Relaxed structures: amorphous SiO2/HfO2 with an oxide layer of 50% Tm and 50% W

Each slab has the added oxide between SiO2 below and HfO2 above. Learned potentials melted, quenched and relaxed it. DFT then relaxed only its middle, for up to 12 steps.

A slab (Hf24O114Si24Tm4W4), relaxed in r2SCAN:
170
Lattice="10.5 0 0 0 10.5 0 0 0 30" pbc="T T F"
O 7.008 1.477 5.319
O 7.602 4.289 5.352
O 7.91 9.407 5.404
O 3.692 1.853 5.519
O 3.615 4.779 5.62
O 8.846 6.849 5.577
O 2.352 7.379 5.695
O 5.194 10.15 5.723
O 0.074 8.82 5.927
O 2.514 9.981 6.021
Si 6.789 10.482 5.963
Si 7.038 2.917 6.089
Si 9.007 8.393 6.13
Si 7.943 5.652 6.224
Si 3.836 0.393 6.273
Si 3.943 3.288 6.274
Si 2.973 6.073 6.442
Si 1.629 8.667 6.415
O 6.534 6.389 6.536
O 5.534 3.272 6.629
O 1.665 5.462 7.193
O 8.116 2.613 7.255
O 4.109 6.675 7.448
O 2.869 3.189 7.503
O 8.678 5.124 7.588
O 6.96 10.434 7.584
O 8.649 8.45 7.728
O 0.127 3.354 7.807
O 3.984 0.674 7.878
Si 5.672 6.67 7.868
Si 1.584 4.051 7.971
O 1.655 8.47 8.041
Si 9.042 3.619 8.103
Si 7.398 9.168 8.504
O 6.181 8.06 8.563
O 5.913 5.393 8.836
Si 2.504 8.105 9.434
Si 3.712 0.506 9.469
O 1.85 4.157 9.574
O 8.911 3.874 9.685
O 3.722 7.019 9.773
O 3.072 9.57 9.792
O 2.813 1.722 9.99
O 7.696 9.075 10.119
Si 4.991 6.062 10.237
O 5.067 0.535 10.429
O 8.455 6.543 10.379
O 1.325 7.535 10.362
Si 1.942 2.918 10.629
O 8.473 1.059 10.759
O 0.457 2.326 10.842
Si 9.039 5.079 10.761
O 6.001 7.049 11.006
Si 7.482 7.685 11.005
O 4.461 4.946 11.258
O 0.041 5.379 11.275
Si 0.998 6.627 11.651
W 9.828 1.197 11.793
O 0.703 10.278 11.751
O 2.517 3.441 12.035
O 8.177 4.448 11.961
W 5.092 0.118 12.266
O 2.323 6.06 12.375
O 4.321 9.111 12.38
Si 3.339 4.779 12.463
O 0.217 7.67 12.63
O 7.759 8.014 12.564
Si 0.27 9.253 12.91
O 4.041 1.2 13.14
O 9.272 9.956 13.105
O 6.721 10.339 13.096
O 9.359 2.134 13.156
O 6.299 2.707 13.286
O 6.421 5.68 13.528
W 7.318 4.159 13.56
Si 7.852 9.256 13.617
O 3.95 4.624 13.937
O 1.094 9.458 14.242
O 8.666 4.307 14.731
Tm 4.704 2.515 14.881
O 7.924 8.964 15.166
Tm 5.21 6.171 15.259
O 6.273 3.966 15.531
O 2.069 0.976 15.708
Si 1.54 9.988 15.707
O 5.195 0.698 15.755
O 5.372 8.139 15.88
O 2.695 8.905 16.122
O 7.294 6.398 16.182
O 2.814 6.173 16.34
Hf 7.821 4.582 16.646
Hf 4.448 9.767 16.741
O 1.546 3.971 16.792
O 10.044 5.767 16.817
Tm 0.964 7.427 16.832
O 0.399 9.553 16.777
O 3.873 3.175 16.868
O 9.42 3.234 17.04
Hf 7.236 8.187 16.998
Si 0.084 4.352 17.318
O 5.091 5.475 17.43
W 3.41 4.844 17.468
Tm 2.086 1.936 17.582
O 3.42 0.335 18.183
O 8.825 8.633 18.239
O 5.793 9.156 18.173
O 0.237 1.277 18.405
O 7.682 4.141 18.624
O 0.721 7.758 18.83
O 0.175 4.154 18.939
O 7.017 6.981 18.863
Hf 10.373 9.862 18.889
Hf 9.17 2.468 19.111
O 2.864 4.646 19.121
O 3.529 7.346 19.128
O 8.397 0.599 19.18
Hf 5.365 7.781 19.78
O 2.381 2.275 19.943
Hf 8.454 7.76 20.136
O 1.656 9.749 20.111
Hf 3.292 0.515 20.163
Hf 2.052 7.708 20.343
O 5.108 1.466 20.424
O 7.537 2.597 20.546
Hf 7.207 4.648 20.502
Hf 6.945 0.648 20.604
Hf 1.377 3.936 20.557
O 6.921 9.04 20.628
O 8.816 5.818 20.672
O 9.712 9.2 20.744
O 10.219 2.596 20.818
O 5.549 5.861 20.758
O 4.29 9.263 20.803
O 1.372 5.901 20.915
O 3.144 0.592 22.381
O 8.394 0.575 22.381
O 3.145 4.086 22.375
O 8.394 4.076 22.375
O 3.144 7.594 22.378
O 8.394 7.578 22.379
O 0.423 0.585 22.577
O 5.673 0.583 22.574
O 0.423 4.083 22.577
O 5.673 4.083 22.571
O 0.421 7.588 22.578
O 5.673 7.586 22.573
Hf 4.558 2.334 22.86
Hf 9.809 2.332 22.862
Hf 4.561 5.835 22.856
Hf 9.811 5.832 22.862
Hf 4.557 9.335 22.863
Hf 9.807 9.335 22.865
Hf 1.894 0.588 23.968
Hf 7.143 0.578 23.965
Hf 1.899 4.085 23.963
Hf 7.146 4.078 23.961
Hf 1.896 7.588 23.965
Hf 7.144 7.579 23.964
O 3.192 2.341 24.337
O 8.438 2.327 24.333
O 3.194 5.838 24.329
O 8.443 5.822 24.334
O 3.189 9.339 24.338
O 8.438 9.323 24.339
O 0.748 2.337 24.393
O 5.997 2.331 24.388
O 0.754 5.837 24.388
O 6.001 5.832 24.385
O 0.747 9.34 24.394
O 5.996 9.331 24.391

A slab (Hf24O114Si24Tm4W4), relaxed in r2SCAN:
170
Lattice="10.5 0 0 0 10.5 0 0 0 30" pbc="T T F"
O 0.666 5.363 5.386
O 9.705 2.914 5.468
O 4.953 0.424 5.827
O 2.442 7.147 5.756
O 10.183 0.298 5.895
O 7.594 1.298 5.906
O 0.193 8.203 5.993
O 2.316 9.972 5.993
Si 9.18 1.547 6.245
Si 10.303 4.247 6.202
O 4.221 5.457 6.235
Si 0.956 6.766 6.21
O 5.508 2.968 6.362
Si 6.073 1.426 6.509
O 6.653 5.391 6.5
O 4.506 8.368 6.455
Si 0.749 9.684 6.458
Si 3.874 9.891 6.53
O 9.153 5.271 6.661
Si 3.725 6.947 6.692
Si 5.353 4.503 6.879
O 0.578 3.699 7.523
Si 7.882 5.614 7.505
O 9.308 1.839 7.843
O 0.909 6.389 7.809
O 6.154 0.969 8.075
O 0.769 9.697 8.092
O 3.804 10.355 8.094
O 7.91 7.113 8.156
O 3.369 6.848 8.288
O 5.13 4.514 8.5
Si 10.492 2.656 8.619
O 7.689 4.542 8.726
Si 4.909 0.551 9.044
O 1.204 1.643 8.997
Si 2.011 6.292 8.995
Si 0.751 0.12 9.405
Si 6.327 4.811 9.577
O 4.429 1.961 9.744
O 2.194 4.825 9.716
Si 7.691 7.337 9.734
O 9.762 0.084 10.022
O 9.877 3.252 9.97
O 7.624 8.91 9.986
O 6.418 6.358 10.123
O 1.597 7.262 10.234
O 5.232 10.163 10.362
O 9.022 6.821 10.482
O 1.777 10.094 10.536
O 6.207 3.745 10.759
Si 8.552 9.933 10.878
Si 4.964 2.744 11.061
O 7.496 0.586 11.291
Si 2.365 4.327 11.271
Si 10.162 3.393 11.564
O 3.777 3.661 11.625
Si 5.98 0.171 11.742
O 1.294 3.198 11.731
Si 1.674 7.106 11.844
O 9.96 4.942 11.916
Si 9.416 6.431 11.979
Si 2.104 9.983 12.088
O 5.526 1.714 12.189
O 2.29 5.666 12.199
O 9.074 9.227 12.192
O 2.513 8.39 12.439
O 9.282 2.523 12.544
O 0.218 7.264 12.537
O 3.409 0.254 12.606
O 8.149 6.506 12.966
O 5.909 9.655 12.958
O 1.018 0.011 13.175
O 4.535 6.709 13.374
O 5.935 4.06 13.65
Tm 7.676 2.679 13.853
Tm 4.32 8.82 13.984
Tm 9.712 9.683 14.066
Hf 2.57 1.123 14.352
W 5.24 5.492 14.462
Si 8.237 6.355 14.587
O 8.418 0.732 14.788
O 8.853 4.885 14.892
O 8.82 7.816 15.033
O 6.717 6.312 15.19
O 3.264 10.161 15.249
O 3.84 2.432 15.335
O 1.11 1.752 15.493
O 4.106 5.057 15.671
O 0.421 8.673 15.854
O 7.406 2.972 15.998
O 4.687 7.867 16.036
O 5.944 0.816 16.377
Hf 7.992 1.109 16.712
W 4.658 1.936 16.876
Hf 8.76 4.308 16.936
W 9.656 8.077 16.931
O 8.87 6.399 17.056
O 9.448 2.358 17.198
Hf 0.983 2.481 17.286
O 8.76 9.608 17.335
O 0.255 4.437 17.417
W 5.056 7.621 17.748
O 6.262 6.273 17.862
O 3.656 0.936 17.962
O 5.268 3.19 17.951
O 6.282 8.958 18.022
O 2.611 3.459 18.172
O 0.242 7.613 18.341
O 3.568 6.536 18.404
O 0.721 0.991 18.535
Tm 1.737 5.455 18.644
O 7.435 0.999 18.79
O 7.797 4.199 18.778
O 3.919 8.915 18.811
O 8.227 7.775 19.434
Hf 7.412 9.605 19.573
Hf 7.125 6 19.744
Hf 3.925 0.241 19.913
Hf 3.785 3.286 19.918
Hf 7.209 2.689 20.022
O 5.256 1.833 20.201
O 5.472 7.089 20.155
O 1.596 6.954 20.269
Hf 3.476 7.647 20.298
Hf 0.305 1.21 20.379
O 2.517 1.733 20.385
O 9.189 2.254 20.379
Hf 10.156 7.549 20.351
O 5.876 4.377 20.541
O 9.47 9.833 20.526
O 2.462 4.599 20.561
O 9.196 5.822 20.598
O 5.712 9.836 20.604
O 2.41 9.579 20.668
O 0.468 3.149 22.228
O 3.971 3.146 22.223
O 7.47 3.15 22.223
O 0.477 8.399 22.21
O 3.971 8.398 22.221
O 7.47 8.4 22.214
O 0.475 0.429 22.407
O 3.976 0.425 22.42
O 7.473 0.427 22.414
O 0.476 5.674 22.412
O 3.974 5.674 22.413
O 7.474 5.677 22.411
Hf 2.225 4.558 22.707
Hf 5.724 4.56 22.702
Hf 9.223 4.562 22.708
Hf 2.223 9.811 22.699
Hf 5.724 9.812 22.704
Hf 9.224 9.815 22.693
Hf 0.473 1.894 23.808
Hf 3.975 1.897 23.809
Hf 7.474 1.899 23.807
Hf 3.975 7.145 23.804
Hf 7.475 7.15 23.799
Hf 0.477 7.151 23.796
O 2.22 0.748 24.227
O 5.726 0.749 24.235
O 9.226 0.75 24.224
O 2.223 3.191 24.183
O 5.722 3.191 24.178
O 9.217 3.194 24.185
O 2.226 6 24.229
O 5.725 5.998 24.227
O 9.226 6.005 24.226
O 2.218 8.443 24.174
O 5.727 8.44 24.176
O 9.225 8.445 24.164

A slab (Hf24O114Si24Tm4W4), relaxed in r2SCAN:
170
Lattice="10.5 0 0 0 10.5 0 0 0 30" pbc="T T F"
O 6.724 8.22 5.136
O 9.567 7.525 5.157
O 1.742 6.793 5.613
O 4.538 7.1 5.657
Si 8.147 7.855 5.925
Si 0.199 6.823 6.135
Si 5.357 8.448 6.074
O 7.968 3.675 6.306
O 10.166 5.298 6.385
Si 3.17 6.574 6.385
O 4.016 9.436 6.416
O 6.979 1.038 6.598
O 5.403 3.307 6.586
O 3.407 5.007 6.637
O 8.493 9.266 6.707
O 7.877 6.436 6.77
Si 6.842 2.643 6.934
Si 8.683 5.002 6.991
O 6.141 8.973 7.431
Si 7.304 10.127 7.419
O 0.11 7.643 7.537
Si 4.506 4.257 7.552
O 3.148 7.397 7.79
Si 3.329 9.028 7.865
O 1.824 9.548 8.114
O 6.963 2.756 8.544
O 5.345 5.358 8.466
O 3.683 3.305 8.564
O 8.854 4.557 8.565
Si 0.592 8.653 8.701
O 7.638 0.006 8.945
O 9.391 1.949 9.191
O 4.172 9.455 9.18
O 10.077 9.801 9.184
Si 8.35 3.189 9.277
Si 9.038 0.379 9.648
O 1.278 7.707 9.826
Si 5.203 5.818 10.017
Si 3.117 3.689 10.063
O 8.796 7.733 10.077
O 1.565 4.168 10.286
O 4.941 7.347 10.329
O 3.991 4.933 10.599
Si 4.393 8.814 10.658
O 7.976 3.328 10.844
O 6.503 5.442 10.896
O 3.43 2.482 11.13
O 8.983 0.118 11.225
O 10.021 5.736 11.408
Si 9.48 7.325 11.379
Si 1.681 7.771 11.384
Si 0.981 5.055 11.548
O 2.995 8.716 11.534
O 5.469 9.564 11.626
Si 6.942 4.15 11.725
O 2.022 6.26 11.893
O 0.261 8.17 12.09
O 5.695 3.301 12.275
Si 4.302 2.523 12.492
O 9.544 2.13 12.605
Si 8.783 0.682 12.697
O 8.306 7.435 12.683
O 7.166 0.839 12.818
O 0.897 4.04 12.819
Si 5.813 10.479 12.918
O 4.574 1.026 13.043
O 7.729 4.727 13.059
Si 0.147 2.823 13.507
O 3.485 3.162 13.76
W 7.699 6.322 13.949
O 9.418 10.4 13.941
O 1.214 1.767 14.154
O 5.911 9.68 14.327
O 5.964 6.282 14.426
O 9.771 3.33 14.812
O 8.972 5.931 15.092
O 1.592 8.328 15.191
W 2.849 2.28 15.325
Tm 0.523 10.316 15.253
O 7.576 8.049 15.636
O 7.357 2.341 15.673
Si 6.339 9.122 15.778
O 2.493 0.63 15.958
O 4.545 2.372 16.155
O 1.992 3.449 16.229
W 9.002 2.785 16.362
Tm 5.116 6.319 16.401
O 5.084 8.334 16.404
O 2.959 6.291 16.47
O 9.97 1.36 16.73
W 1.726 7.546 16.765
O 6.694 10.317 16.91
Tm 8.663 6.778 17.062
O 0.167 9.183 17.123
Hf 6.095 1.8 17.181
O 9.603 4.229 17.229
O 6.931 5.459 17.201
O 0.316 6.535 17.254
O 7.692 2.795 18.105
O 2.474 8.474 18.178
O 8.495 8.365 18.734
O 5.171 3.294 18.789
O 5.27 0.699 18.893
Tm 0.255 4.677 18.949
Hf 10.392 9.867 18.916
O 1.959 3.261 19.006
Hf 6.883 4.63 19.048
O 5.085 5.863 18.954
O 1.721 0.37 19.09
O 8.698 0.454 19.073
O 8.716 5.704 19.111
O 2.043 5.882 19.088
O 5.274 8.647 19.08
Hf 6.997 9.702 19.284
Hf 3.587 9.824 19.273
Hf 3.521 4.47 19.464
O 0.136 8.318 20.192
O 10.29 3.019 20.286
Hf 1.669 1.887 20.469
Hf 8.708 1.869 20.54
Hf 5.286 1.994 20.548
Hf 8.768 7.144 20.49
Hf 5.255 7.203 20.533
O 7.054 3.101 20.615
Hf 1.77 7.14 20.58
O 3.387 8.389 20.69
O 7.063 8.333 20.809
O 3.559 0.571 20.921
O 3.58 3.091 20.91
O 6.906 5.822 20.885
O 6.909 0.52 20.952
O 10.474 0.589 20.996
O 0.052 5.888 20.982
O 3.571 5.823 21.054
O 1.746 1.712 22.642
O 5.258 1.713 22.639
O 8.751 1.719 22.639
O 1.754 6.961 22.634
O 5.249 6.964 22.637
O 8.75 6.967 22.634
O 1.752 4.432 22.83
O 5.251 4.434 22.826
O 8.751 4.439 22.834
O 1.749 9.684 22.831
O 5.25 9.686 22.836
O 8.75 9.689 22.83
Hf 0 0.304 23.123
Hf 3.5 0.299 23.122
Hf 7 0.305 23.124
Hf 0.002 5.551 23.117
Hf 3.501 5.55 23.117
Hf 7 5.553 23.117
Hf 1.75 2.965 24.225
Hf 5.252 2.967 24.221
Hf 8.75 2.966 24.226
Hf 1.749 8.212 24.22
Hf 5.249 8.213 24.223
Hf 8.749 8.217 24.219
O 3.502 1.67 24.591
O 7.004 1.672 24.599
O 10.498 1.671 24.6
O 0.001 4.114 24.648
O 3.501 4.112 24.647
O 6.998 4.115 24.646
O 0.002 6.92 24.588
O 3.501 6.918 24.592
O 6.999 6.921 24.591
O 7 9.363 24.649
O 10.498 9.362 24.647
O 3.497 9.36 24.65

A slab (Hf24O114Si24Tm4W4), relaxed in r2SCAN:
170
Lattice="10.5 0 0 0 10.5 0 0 0 30" pbc="T T F"
O 8.241 4.316 5.248
O 5.349 4.508 5.38
O 0.232 5.026 5.367
O 10.277 2.437 5.77
O 2.716 5.594 5.781
O 0.695 7.567 5.838
Si 9.689 3.949 5.954
O 0.072 10.287 6.016
Si 6.854 4.629 6.063
O 8.18 1.117 6.21
Si 1.188 6.043 6.185
O 2.595 9.152 6.197
Si 3.985 4.705 6.306
O 5.634 1.477 6.43
O 3.477 3.138 6.545
Si 0.996 9.025 6.504
Si 9.772 1.103 6.568
O 6.851 6.189 6.573
O 5.046 8.304 7.009
Si 7.044 1.832 7.125
Si 4.295 1.884 7.242
O 6.988 3.467 7.214
Si 3.743 9.258 7.346
Si 5.669 6.847 7.512
O 3.729 0.395 7.559
O 9.613 4.097 7.581
O 4.532 5.652 7.557
O 0.929 5.877 7.796
O 0.747 9.041 8.115
O 9.845 1.242 8.219
O 7.288 1.22 8.621
O 4.702 2.615 8.626
Si 10.188 5.199 8.619
O 3.22 8.6 8.739
O 8.946 6.193 8.904
O 6.398 7.083 8.937
Si 8.714 1.139 9.393
Si 1.739 8.888 9.403
Si 7.603 6.422 9.781
O 2.833 3.703 9.908
O 0.241 4.416 9.905
Si 4.173 2.838 10.101
O 8.757 10.23 10.223
O 1.644 10.343 10.165
O 7.064 5.016 10.323
O 1.401 7.648 10.396
O 8.925 2.31 10.545
O 3.983 1.385 10.818
Si 1.509 3.943 10.781
O 7.927 7.346 11.044
O 5.159 3.544 11.083
O 1.276 2.415 11.375
Si 1.337 0.772 11.467
Si 6.296 4.494 11.636
O 1.761 5.228 11.754
Si 1.285 6.815 11.824
Si 8.948 10.273 11.846
O 10.449 0.31 12.091
Si 8.457 2.412 12.12
O 10.215 6.747 12.201
Si 4.063 0.816 12.321
O 7.935 0.908 12.445
O 7.409 3.561 12.357
Si 8.746 7.379 12.439
O 2.471 0.356 12.586
O 5.698 5.527 12.677
O 8.817 8.972 12.734
O 4.775 9.942 12.65
O 2.132 7.609 12.93
O 9.575 2.707 13.348
O 4.358 1.958 13.454
O 8.035 6.733 13.694
Tm 3.362 8.963 13.809
Tm 6.412 5.909 14.566
O 0.609 0.789 14.672
O 6.718 3.725 14.896
O 4.659 7.469 14.856
Si 4.181 1.688 15.041
W 10.153 2.252 15.063
O 3.259 0.364 15.278
O 8.345 1.281 15.426
O 0.967 3.409 15.407
O 5.671 1.358 15.691
O 3.598 2.973 15.816
W 7.038 2.54 16.152
O 8.915 3.521 16.244
O 8.07 5.947 16.223
O 2.673 8.614 16.423
Hf 1.566 0.021 16.451
W 4.265 7.439 16.644
O 0.124 9.063 16.64
Hf 2.417 4.197 16.81
O 0.345 5.476 16.812
O 5.368 5.94 16.822
O 2.693 6.218 16.833
O 10.411 1.392 16.876
O 5.445 8.735 17.115
Tm 8.771 10.259 17.113
W 9.113 5.163 17.366
O 6.105 3.447 17.491
Hf 0.98 7.44 17.454
O 7.396 1.265 17.936
O 1.84 0.617 18.273
O 1.587 3.377 18.323
O 9.64 6.877 18.352
O 3.892 4.17 18.477
O 4.487 0.253 18.568
O 9.517 3.659 18.652
O 7.702 5.345 18.741
O 4.215 7.23 18.677
O 7.691 9.066 18.791
O 9.792 0.169 18.925
Hf 0.232 1.941 18.941
Hf 5.539 5.342 18.936
Hf 5.637 1.846 19.018
O 1.662 8.102 19.14
Hf 5.602 9.041 19.167
O 6.399 7.156 19.885
O 6.353 3.615 19.998
Hf 8.391 7.248 20.003
Tm 2.909 0.336 20.124
Hf 8.358 0.074 20.248
O 6.381 0.317 20.176
Hf 2.709 3.763 20.177
O 1.738 5.482 20.221
Hf 8.291 3.867 20.28
Hf 2.913 7.06 20.302
O 1.509 2.075 20.497
O 9.171 2.008 20.639
O 4.17 2.087 20.564
O 4.296 5.446 20.688
O 4.105 8.951 20.689
O 9.215 5.544 20.814
O 9.286 8.872 20.823
O 2.929 0.23 22.396
O 8.179 0.232 22.398
O 2.931 3.736 22.397
O 8.18 3.73 22.398
O 2.93 7.231 22.397
O 8.179 7.234 22.397
O 0.206 0.23 22.594
O 5.46 0.232 22.594
O 0.21 3.731 22.593
O 5.459 3.731 22.595
O 0.208 7.227 22.594
O 5.458 7.233 22.592
Hf 4.347 1.981 22.878
Hf 9.595 1.981 22.88
Hf 4.345 5.482 22.88
Hf 9.595 5.479 22.88
Hf 4.345 8.982 22.879
Hf 9.594 8.978 22.879
Hf 1.681 0.229 23.981
Hf 6.933 0.231 23.985
Hf 1.683 3.73 23.983
Hf 6.932 3.731 23.984
Hf 1.682 7.228 23.983
Hf 6.931 7.231 23.982
O 2.979 1.982 24.349
O 0.538 1.981 24.406
O 5.787 1.981 24.409
O 8.229 1.984 24.355
O 0.536 5.479 24.41
O 2.979 5.484 24.356
O 5.785 5.483 24.407
O 8.226 5.482 24.352
O 0.538 8.979 24.404
O 2.98 8.981 24.354
O 5.788 8.984 24.406
O 8.23 8.981 24.356

A slab (Hf24O114Si24Tm4W4), relaxed in r2SCAN:
170
Lattice="10.5 0 0 0 10.5 0 0 0 30" pbc="T T F"
O 6.974 1.133 5.31
O 1.548 0.157 5.534
O 4.211 0.313 5.491
O 9.504 0.503 5.5
O 8.792 3.213 5.5
Si 8.408 1.641 5.899
O 10.424 8.464 6.028
O 9.564 5.928 6.148
Si 5.689 0.572 6.161
Si 2.854 0.858 6.207
Si 0.152 10.073 6.194
O 3.076 2.492 6.282
Si 8.686 4.574 6.445
O 7.142 5.053 6.427
O 6.045 9.573 6.655
Si 9.586 7.378 6.925
O 4.683 4.481 7.044
O 8.088 7.968 7.025
O 5.433 1.809 7.197
Si 4.251 2.934 7.343
O 8.391 1.663 7.534
Si 5.97 5.375 7.491
O 5.741 6.997 7.57
Si 6.633 8.383 7.568
O 2.651 0.529 7.817
O 0.215 10.229 7.829
O 0.504 2.255 7.872
O 9.149 4.119 7.939
Si 9.465 2.589 8.336
Si 1.196 0.878 8.451
O 10.138 7.206 8.459
O 3.826 2.789 8.883
O 6.43 4.784 8.926
O 6.766 9.087 9.01
O 2.125 7.248 9.646
Si 0.522 7.487 9.816
O 1.848 1.159 9.94
O 9.078 2.429 9.883
O 4.646 6.441 10.128
Si 3.274 1.984 10.209
Si 5.741 5.27 10.324
O 0.391 9.065 10.362
O 8.567 10.164 10.421
Si 7.266 9.236 10.505
O 4.602 1.305 10.91
O 10.412 6.478 10.895
Si 3.23 6.995 10.859
O 4.964 4.117 11.157
O 7.019 5.572 11.245
O 7.809 7.943 11.284
Si 9.93 9.965 11.275
O 2.711 2.961 11.394
Si 8.93 2.184 11.469
O 2.604 5.51 11.528
O 6.16 9.881 11.454
O 10.091 1.022 11.749
Si 5.797 0.862 11.929
Si 3.539 4.247 11.899
O 7.323 1.717 12.009
O 3.449 8.055 11.953
Si 7.572 6.692 12.218
O 9.339 3.453 12.321
Tm 0.225 5.178 12.405
O 9.806 9.225 12.725
O 8.816 6.091 13.133
O 5.393 0.89 13.514
O 3.817 4.285 13.489
O 1.115 3.362 13.584
O 6.687 6.887 13.59
O 7.057 4.168 13.666
O 1.215 6.593 13.848
O 2.114 9.336 14.099
Si 9.559 9.724 14.21
Tm 6.976 2.143 14.442
O 10.118 0.779 14.504
O 7.948 9.827 14.492
W 7.608 5.535 14.664
W 0.881 2.138 14.773
Si 4.4 4.294 14.958
W 1.868 7.789 14.956
O 2.472 1.496 15.077
O 10.189 8.646 15.231
Tm 3.84 10.289 15.196
O 5.193 2.884 15.316
O 5.532 5.458 15.299
O 3.598 7.318 15.266
O 9.368 5.626 15.493
O 5.703 9.049 15.881
Si 7.171 9.806 15.942
O 7.706 3.837 15.978
O 0.318 3.027 16.219
O 3.346 4.235 16.168
O 7.369 6.851 16.18
O 7.028 0.871 16.326
Hf 5.306 7.105 16.521
O 0.994 7.076 16.585
O 2.407 9.267 16.564
Hf 9.387 7.487 16.797
Hf 9.277 4.099 17.04
O 4.175 0.84 17.137
O 8.118 9.194 17.111
Hf 4.457 2.857 17.268
O 3.612 7.136 17.909
O 5.181 4.815 18.03
O 9.287 5.835 18.147
Hf 1.914 8.273 18.111
O 8.917 2.587 18.284
O 10.32 8.42 18.45
Tm 7.618 0.633 18.618
O 5.952 2.276 18.628
O 5.941 7.148 18.55
O 2.991 2.55 18.664
Hf 3.912 0.55 19.173
W 4.308 5.88 19.254
O 2.571 5.394 19.356
O 2.49 9.715 19.36
O 5.591 9.973 19.353
O 9.823 0.499 19.579
O 7.98 9.372 19.946
O 0.35 4.196 19.962
Hf 9.659 2.472 20.184
Hf 9.517 5.757 20.156
Hf 6.322 8.266 20.174
Hf 6.317 3.269 20.32
Hf 2.399 3.464 20.314
O 8.063 4.253 20.285
Hf 9.863 9.154 20.288
O 4.564 4.432 20.494
O 7.714 1.736 20.704
O 7.935 6.979 20.742
O 4.585 7.081 20.677
O 0.413 7.154 20.656
O 4.287 1.797 20.764
O 1.064 1.966 20.789
O 2.613 3.104 22.375
O 6.124 3.102 22.378
O 9.62 3.104 22.378
O 2.616 8.352 22.37
O 6.124 8.352 22.372
O 9.619 8.353 22.371
O 2.615 0.575 22.57
O 6.121 0.574 22.567
O 9.617 0.576 22.573
O 2.619 5.824 22.571
O 6.117 5.822 22.567
O 9.616 5.823 22.571
Hf 0.866 1.691 22.862
Hf 4.367 1.689 22.854
Hf 7.869 1.693 22.86
Hf 0.866 6.938 22.852
Hf 4.369 6.939 22.855
Hf 7.868 6.94 22.853
Hf 2.616 4.352 23.962
Hf 6.117 4.355 23.961
Hf 9.617 4.353 23.964
Hf 2.616 9.6 23.957
Hf 6.119 9.603 23.957
Hf 9.617 9.6 23.958
O 0.869 3.057 24.338
O 4.364 3.057 24.326
O 7.872 3.058 24.336
O 0.87 8.303 24.327
O 4.368 8.307 24.326
O 7.87 8.307 24.328
O 0.866 0.246 24.388
O 4.368 0.248 24.38
O 7.867 0.25 24.387
O 0.866 5.5 24.385
O 4.369 5.5 24.388
O 7.863 5.501 24.385
